Relaxed structures: amorphous Fe61B28Ta11

A learned potential made each cell by melting and quenching, and DFT then relaxed it at 0 K.

A cell of the glass, with its volume free (B29Fe62Ta11), relaxed in r2SCAN:
102
Lattice="10.2664 0 0 0 10.2664 0 0 0 10.2664" pbc="T T T"
Fe 7.969 0.693 0.134
Fe 5.23 1.635 0.192
B 9.361 5.029 0.164
Fe 7.294 5.121 0.177
Fe 1.625 0.2 0.285
B 9.956 0.993 0.317
Fe 5.926 9.318 0.291
B 1.703 7.99 0.579
Fe 10.042 8.796 0.803
Fe 3.82 7.838 0.869
B 4.723 3.548 1.086
Fe 0.867 4.579 1.067
Fe 6.425 7.102 1.244
Fe 6.835 2.916 1.377
Fe 0.97 2.304 1.524
B 5.596 5.036 1.496
Fe 3.894 0.037 1.608
B 6.399 0.516 1.569
Fe 8.94 6.57 1.653
Fe 3.33 4.956 1.833
Fe 7.813 9.141 2.004
Fe 9.044 3.814 2.081
Fe 9.928 0.35 2.233
Fe 1.435 6.643 2.165
Fe 1.824 9.019 2.3
B 7.864 1.196 2.422
Fe 3.387 2.217 2.362
B 1.901 0.726 2.58
Fe 7.228 5.342 2.928
Fe 4.92 6.563 2.901
Fe 5.504 9.024 2.888
B 3.414 7.991 3.07
Fe 5.706 1.193 3.322
Fe 9.746 8.251 3.288
Fe 1.061 4.213 3.42
Ta 5.255 3.861 3.476
B 8.819 6.458 3.703
Fe 9.778 2.048 3.798
Fe 7.576 2.77 3.833
B 3.105 3.512 3.969
B 0.333 6.199 3.971
Fe 3.392 10.087 4.022
Fe 8.105 0.08 4.28
Fe 0.884 10.055 4.332
Fe 1.823 1.927 4.414
Fe 1.636 7.823 4.443
Fe 9.194 4.659 4.465
Ta 3.016 5.774 4.471
Ta 6.994 7.585 4.578
B 5.409 5.792 4.807
Fe 4.391 7.938 4.958
B 6.068 2.397 5.12
Fe 4.054 1.872 5.196
B 9.567 9.094 5.225
B 2.122 3.829 5.328
B 0.386 3.216 5.408
Fe 5.877 10.09 5.429
B 8.895 2.943 5.453
Fe 9.324 7.089 5.546
B 2.615 9.046 5.673
Fe 4.338 4.041 5.936
Ta 6.986 4.468 6.036
Fe 7.654 1.655 6.323
Ta 0.727 5.35 6.331
Ta 10.099 1.024 6.381
Fe 2.53 0.563 6.575
B 5.687 1.872 6.692
Fe 2.468 7.213 6.666
B 6.08 8.36 6.703
Fe 0.822 8.972 6.733
Fe 8.205 9.2 6.734
Fe 5.028 6.366 6.862
B 4.522 0.621 6.995
Fe 1.779 2.895 7.118
Fe 4.134 8.821 7.147
Fe 7.49 6.967 7.22
Fe 9.334 3.297 7.412
B 5.208 4.39 7.77
Fe 3.097 4.92 7.837
Fe 9.98 7.254 7.827
Fe 4.244 2.44 8.046
Ta 6.458 0.111 8.159
B 1.401 0.082 8.285
B 8.58 1.394 8.298
B 6.538 5.383 8.315
B 1.616 6.368 8.314
B 3.516 7 8.421
B 2.379 1.475 8.547
Fe 8.651 5.296 8.454
Ta 6.82 2.999 8.708
Fe 9.665 9.879 8.826
Fe 0.689 4.56 8.911
Fe 5.54 7.622 8.909
Fe 1.871 8.386 8.923
Fe 0.442 1.913 8.956
Ta 3.805 10.143 9.215
Ta 8.056 7.981 9.596
Fe 4.818 5.228 9.747
Ta 2.787 3.158 10.026
Fe 0.234 6.716 10.012
Fe 9.04 3.029 10.082
Fe 2.554 6.021 10.107

A cell of the glass, with its volume free (B27Fe60Ta11), relaxed in r2SCAN:
98
Lattice="10.1418 0 0 0 10.1418 0 0 0 10.1418" pbc="T T T"
B 4.563 0.811 0.143
Fe 4.351 8.829 0.134
Fe 6.517 0.094 0.208
B 1.374 0.892 0.193
Fe 3.218 2.386 0.25
Fe 8.113 4.092 0.207
Fe 9.471 7.721 0.222
Fe 1.604 8.673 0.24
Fe 2.624 4.832 0.299
Fe 4.971 6.499 0.364
Fe 8.42 1.752 0.856
Fe 0.204 5.069 0.855
B 1.607 6.618 0.911
B 8.406 9.53 0.853
Fe 5.77 2.201 1.344
B 6.577 5.358 1.317
Fe 2.822 0.245 1.478
Ta 6.681 7.93 1.607
Fe 0.119 10.077 1.592
B 9.543 3.306 1.774
Fe 8.489 6.059 1.874
Fe 1.603 2.81 1.995
Ta 4.351 4.35 2.059
Ta 3.522 7.567 2.21
Fe 5.008 9.951 2.246
Fe 0.406 7.28 2.445
B 8.856 8.472 2.42
Fe 1.984 5.4 2.606
B 1.718 9.049 2.597
Ta 7.594 0.301 2.837
B 1.481 0.676 2.998
Fe 3.615 1.895 3.042
Ta 7.523 3.748 2.956
Fe 6.028 6.127 3.234
Fe 9.661 1.735 3.263
Fe 5.859 1.936 3.666
Fe 0.126 4.069 3.696
B 1.945 7.821 3.853
Fe 8.615 6.177 4.189
Fe 3.012 9.778 4.186
B 4.955 0.184 4.301
Fe 5.069 4.038 4.316
Ta 0.197 9.266 4.337
Fe 2.707 4.002 4.47
Fe 3.529 6.223 4.497
Fe 5.327 8.203 4.488
Fe 1.754 1.897 4.555
B 7.873 1.988 4.59
Fe 0.954 6.15 4.615
Fe 7.77 8.389 4.564
B 8.589 0.464 4.909
B 6.861 4.982 4.882
B 5.402 5.929 5.159
Fe 6.608 0.294 5.501
Fe 4.216 1.756 5.519
Fe 8.645 4.091 5.596
Fe 9.908 1.809 5.673
Fe 2.436 8.081 5.831
Fe 6.525 2.967 5.852
Fe 0.862 3.802 6.115
B 2.739 2.946 6.322
Fe 7.022 6.476 6.364
B 6.615 8.525 6.462
Fe 8.879 9.445 6.537
Ta 9.703 6.402 6.603
Fe 4.507 9.623 6.573
Ta 1.754 0.554 6.689
Fe 4.654 7.083 6.666
Fe 2.207 5.82 6.757
Ta 4.715 4.326 6.904
B 5.668 1.306 7.042
Fe 8.117 1.838 7.069
B 0.158 2.259 7.807
Fe 0.731 8.461 7.777
Fe 3.801 1.922 7.887
Fe 7.562 4.593 7.907
Fe 6.986 9.983 7.931
Fe 8.298 7.785 8.02
Fe 2.076 3.633 8.233
Fe 9.963 4.375 8.236
Fe 3.074 8.114 8.212
B 5.849 5.963 8.278
Fe 3.712 5.815 8.596
Fe 5.791 8.085 8.569
B 5.035 0.177 8.652
B 1.528 1.63 8.766
B 8.771 2.649 8.852
Fe 2.857 0.13 9.041
Ta 9.537 0.264 9.026
Ta 6.388 2.266 8.994
B 3.967 3.709 9.025
Fe 1.16 6.392 8.98
B 9.17 5.942 9.206
Fe 7.284 6.424 9.709
B 7.648 8.716 9.652
Fe 5.648 4.437 9.774
Fe 0.384 2.797 10.055
B 2.97 7.069 10.09

A cell of the glass, with its volume free (B29Fe62Ta11), relaxed in r2SCAN:
102
Lattice="10.2616 0 0 0 10.2616 0 0 0 10.2616" pbc="T T T"
Fe 8.067 8.533 0.005
Fe 6.138 7.07 0.08
B 6.269 1.898 0.213
Fe 2.328 0.555 0.493
Fe 0.055 1.467 0.589
Ta 4.157 2.945 0.625
Fe 3.391 6.852 0.577
Ta 6.896 4.141 0.678
B 9.775 7.51 0.722
Fe 9.702 3.901 1.035
Fe 4.193 9.025 0.952
Fe 6.505 10.178 1.021
B 4.458 0.744 1.533
Fe 0.766 5.815 1.512
Fe 7.926 6.454 1.562
Fe 8.065 1.904 1.651
Fe 4.853 5.207 1.657
Fe 1.855 2.63 1.771
Ta 1.509 8.357 1.824
B 2.718 4.555 1.851
Fe 9.281 9.833 1.931
B 0.988 0.541 2.211
Fe 5.458 7.469 2.217
B 7.416 8.736 2.452
Fe 5.852 2.305 2.583
B 3.8 1.731 2.8
B 7.492 0.289 2.86
Fe 3.074 6.246 2.917
B 3.624 8.292 3.03
Fe 2.85 10.178 2.964
Fe 10 2.316 3.055
Fe 8.694 4.651 3.053
Fe 1.121 4.392 3.413
Ta 9.497 7.49 3.383
Ta 5.473 9.823 3.445
Fe 3.666 3.664 3.535
Fe 6.286 4.778 3.553
B 1.237 6.497 3.603
B 8.943 0.757 3.653
Fe 6.975 7.183 3.866
Fe 1.831 1.752 3.995
Fe 0.421 9.921 4.097
Fe 7.488 2.008 4.369
Fe 4.593 7.22 4.47
Fe 8.089 9.414 4.492
B 4.513 5.115 4.76
Fe 1.921 8.087 4.776
B 3.728 9.186 4.751
B 8.078 5.564 4.909
Fe 3.954 1.235 4.973
B 2.325 10.17 5.048
Fe 9.348 3.652 5.107
Fe 2.579 5.643 5.156
Fe 5.512 3.037 5.354
B 7.307 4.073 5.473
Fe 9.641 1.225 5.624
Ta 0.118 5.958 5.643
B 9.926 8.392 5.651
Ta 1.813 3.398 5.808
Fe 6.088 5.871 5.908
Fe 8.052 7.436 5.883
Fe 5.773 8.628 5.951
Fe 1.634 1.127 6.527
Fe 5.757 0.775 6.607
Fe 4.154 4.268 6.712
Fe 3.922 6.792 6.75
Fe 8.048 9.824 6.814
Fe 3.343 9.54 6.919
Ta 7.786 2.372 7.017
B 6.354 4.215 7.112
Fe 8.29 5.172 7.104
Fe 1.603 7.367 7.232
Fe 3.694 1.937 7.298
Fe 0.548 9.538 7.288
Fe 10.168 3.564 7.512
Fe 2.129 5.018 7.775
B 5.896 9.431 7.86
B 0.085 5.603 7.983
Fe 6.701 7.465 8
Ta 9.348 7.622 7.992
Fe 9.895 1.218 8.357
B 2.004 0.435 8.524
Fe 5.707 2.733 8.553
B 3.64 3.536 8.647
B 7.222 4.239 8.638
Fe 4.504 8.058 8.706
B 8.903 9.73 8.695
B 2.962 6.679 8.776
Fe 7.11 0.561 8.933
Ta 5.014 5.346 8.87
Fe 1.914 2.472 9.064
Ta 4.432 0.508 9.286
Fe 2.369 8.762 9.292
B 0.608 4.608 9.366
B 10.254 3.002 9.525
Fe 8.259 2.566 9.573
Fe 1.014 6.717 9.586
B 6.06 9.024 9.586
Fe 8.856 5.602 9.671
Fe 0.195 9.36 9.982
Fe 2.559 4.774 10.101
B 8.71 0.395 10.222
